Relaxed surfaces of TaSe2 (P63/mmc)

Miller indices refer to the conventional cell with roughly a = 3.5 Å, c = 25.4 Å. A slab's termination, or an adsorbate's site, needn't be the most stable one. Unless it was free, the lattice is the bulk crystal's, which may come from another functional.

A (0001) slab (32 Se and 16 Ta atoms), relaxed in r2SCAN+rVV10 with the first 24 atoms held:
48
Lattice="3.4696 0 0 0 12.0241 0 0 0 37.2044" pbc="T T F"
Se 1.735 1.008 13.774
Se 0 4.011 13.769
Se 1.735 7.02 13.774
Se 0 10.023 13.769
Ta 1.735 3.018 15.426
Ta 0 6.007 15.426
Ta 1.735 9.03 15.426
Ta 0 12.019 15.426
Se 1.735 1.008 17.078
Se 0 4.011 17.083
Se 1.735 7.02 17.078
Se 0 10.023 17.083
Se 0 2.003 20.122
Se 1.735 5.01 20.122
Se 0 8.015 20.122
Se 1.735 11.022 20.122
Ta 0 0 21.762
Ta 1.735 3.006 21.762
Ta 0 6.012 21.762
Ta 1.735 9.018 21.762
Se 1.735 1.003 23.402
Se 0 4.008 23.401
Se 1.735 7.015 23.402
Se 0 10.02 23.401
Se 1.735 1.008 7.45
Se 0 4.014 7.45
Se 1.735 7.02 7.45
Se 0 10.026 7.45
Ta 0 0.005 9.094
Ta 1.735 3.011 9.095
Ta 0 6.017 9.094
Ta 1.735 9.023 9.095
Se 0 2.007 10.728
Se 1.735 5.014 10.728
Se 0 8.019 10.728
Se 1.735 11.026 10.728
Se 0 2.003 26.459
Se 1.735 5.009 26.469
Se 0 8.016 26.459
Se 1.735 11.021 26.469
Ta 0 0.007 28.12
Ta 1.735 3.005 28.121
Ta 0 6.019 28.12
Ta 1.735 9.017 28.121
Se 0 2.003 29.786
Se 1.735 5.009 29.775
Se 0 8.016 29.786
Se 1.735 11.021 29.775
